Relaxed surfaces of Mg3CdO4 (Pmn21)

Miller indices refer to the conventional cell with roughly a = 6.8 Å, b = 5.9 Å, c = 5.3 Å. A slab's termination, or an adsorbate's site, needn't be the most stable one. Unless it was free, the lattice is the bulk crystal's, which may come from another functional.

A (010) slab (4 Cd, 12 Mg and 16 O atoms), relaxed in r2SCAN:
32
Lattice="5.2713 0 0 0 6.7041 0 0 0 24.1219" pbc="T T F"
O 4.833 0 7.284
Cd 2.75 0 7.431
O 4.592 3.352 7.427
Mg 2.731 3.352 7.538
Mg 5.253 1.688 8.151
Mg 5.253 5.016 8.151
O 1.947 1.792 8.294
O 1.947 4.913 8.294
O 4.577 1.552 10.046
O 4.577 5.152 10.046
Mg 2.618 1.678 10.168
Mg 2.618 5.026 10.168
O 1.952 0 10.934
Mg 5.248 0 11.019
Cd 5.217 3.352 11.073
O 2.192 3.352 11.151
Cd 2.581 0 13.049
O 4.828 0 12.971
Mg 2.613 3.352 13.103
O 4.588 3.352 13.188
Mg 5.254 1.674 13.954
Mg 5.254 5.03 13.954
O 1.942 1.8 14.076
O 1.942 4.904 14.076
O 4.582 1.56 15.828
O 4.582 5.144 15.828
Mg 2.618 1.664 15.97
Mg 2.618 5.04 15.97
Mg 0.095 0 16.583
O 1.956 0 16.695
Cd 0.114 3.352 16.691
O 2.198 3.352 16.838

A (100) slab (4 Cd, 12 Mg and 16 O atoms), relaxed in r2SCAN with the first 16 atoms held:
32
Lattice="5.2713 0 0 0 5.7974 0 0 0 26.2388" pbc="T T F"
O 4.848 0.926 10.542
Cd 2.605 0.953 10.542
O 1.971 4.651 10.542
Mg 5.269 4.784 10.542
O 4.599 3.793 12.091
Mg 5.266 1.946 12.21
Mg 2.63 3.851 12.226
O 1.964 2.004 12.345
Mg 2.634 1.014 13.894
O 4.606 1.147 13.894
Cd 5.241 4.844 13.894
O 2.213 4.871 13.894
O 1.964 2.004 15.443
Mg 5.266 1.946 15.578
Mg 2.63 3.851 15.562
O 4.599 3.793 15.697
O 4.582 1.129 7.235
Mg 2.709 0.913 7.329
Cd 0.034 4.946 7.294
O 2.156 4.898 7.278
O 1.955 2.011 8.716
Mg 2.629 3.846 8.845
Mg 5.264 1.955 8.856
O 4.593 3.791 8.986
O 4.836 0.927 17.242
O 1.954 4.644 17.243
Cd 2.592 0.941 17.282
Mg 5.25 4.786 17.289
Mg 0.073 2.063 18.75
Mg 2.701 3.697 18.76
O 4.579 3.793 18.812
O 1.939 1.991 19.052

A (110) slab (6 Cd, 18 Mg and 24 O atoms), relaxed in r2SCAN:
48
Lattice="5.2713 0 0 0 8.8631 0 0 0 26.7851" pbc="T T F"
Cd 0.053 1.767 7.327
O 2.164 1.837 7.3
O 4.582 8.691 7.597
Mg 2.711 0.063 7.698
O 1.947 5.028 8.42
Mg 0.076 5.011 8.531
Mg 2.609 3.231 8.594
O 4.59 3.255 8.74
O 1.963 8.082 9.264
Mg 5.27 8.159 9.331
Mg 2.623 6.28 9.714
O 4.59 6.36 9.656
O 1.953 2.673 10.404
Mg 5.258 2.505 10.479
Cd 2.593 0.635 10.833
O 4.841 0.584 10.802
O 2.208 5.723 11.616
Cd 5.243 5.709 11.647
O 4.591 3.643 11.935
Mg 2.62 3.788 11.875
Mg 5.257 0.009 12.67
O 1.953 8.81 12.803
Mg 2.625 6.995 13.078
O 4.595 7.088 13.203
O 1.959 3.032 13.583
Mg 5.26 3.125 13.707
O 4.589 1.31 13.982
Mg 2.622 1.247 14.115
Mg 5.256 6.332 14.91
O 1.956 6.476 14.85
Cd 2.607 4.411 15.138
O 4.843 4.397 15.169
Cd 5.228 0.622 15.952
O 2.205 0.672 15.983
Mg 2.623 7.615 16.306
O 4.589 7.447 16.381
O 1.955 3.76 17.129
Mg 5.259 3.84 17.071
Mg 2.634 1.961 17.454
O 4.599 2.038 17.521
O 1.954 6.865 18.045
Mg 5.245 6.889 18.191
Mg 2.712 5.109 18.254
O 4.582 5.092 18.365
Mg 0.076 1.194 19.087
O 1.946 1.429 19.188
O 4.799 8.283 19.485
Cd 2.689 8.352 19.458

A (120) slab (8 Cd, 24 Mg and 32 O atoms), relaxed in r2SCAN:
64
Lattice="5.2713 0 0 0 14.6078 0 0 0 24.4924" pbc="T T F"
O 4.583 1.214 7.303
Mg 2.709 1.327 7.378
O 1.942 3.037 7.48
Mg 0.064 2.931 7.552
O 4.58 6.86 7.784
Mg 2.707 7.037 7.952
Cd 0.027 8.806 8.141
O 2.151 8.846 8.152
O 4.815 12.67 8.542
Mg 5.247 14.568 8.636
O 1.952 0.131 8.688
Cd 2.711 12.724 8.655
O 4.594 3.954 9.016
Mg 2.622 3.878 9.083
O 1.964 5.729 9.163
Mg 5.267 5.777 9.24
Mg 2.621 9.65 9.858
O 4.586 9.702 9.986
Mg 5.259 11.553 10.064
O 1.947 11.452 10.198
O 4.595 0.63 10.433
Mg 2.621 0.789 10.46
O 2.209 2.728 10.713
Cd 5.228 2.7 10.709
Cd 2.597 6.549 11.111
O 4.84 6.525 11.053
Mg 5.256 8.455 11.374
O 1.949 8.613 11.386
O 4.585 12.386 11.729
Mg 2.621 12.288 11.855
O 1.964 14.157 11.852
Mg 5.255 14.207 11.972
Mg 2.619 3.477 12.52
O 4.599 3.528 12.64
Mg 5.257 5.397 12.638
O 1.949 5.299 12.763
O 4.585 9.071 13.107
Mg 2.62 9.23 13.119
Cd 5.233 11.136 13.381
O 2.204 11.16 13.44
O 4.844 0.349 13.78
Cd 2.593 0.377 13.784
Mg 5.257 2.288 14.032
O 1.959 2.447 14.059
O 4.582 6.233 14.294
Mg 2.623 6.131 14.429
O 1.951 7.983 14.506
Mg 5.257 8.034 14.634
Mg 2.631 11.907 15.253
O 4.6 11.956 15.329
Mg 5.258 13.806 15.409
O 1.959 13.73 15.476
O 4.588 2.946 15.804
Cd 0.075 4.96 15.837
Mg 2.612 3.116 15.856
O 2.179 5.014 15.95
O 4.787 8.838 16.341
Cd 2.662 8.879 16.351
Mg 0.072 10.647 16.54
O 1.944 10.824 16.709
Mg 2.699 0.146 16.94
O 4.577 0.04 17.013
Mg 0.073 1.75 17.114
O 1.947 1.863 17.189
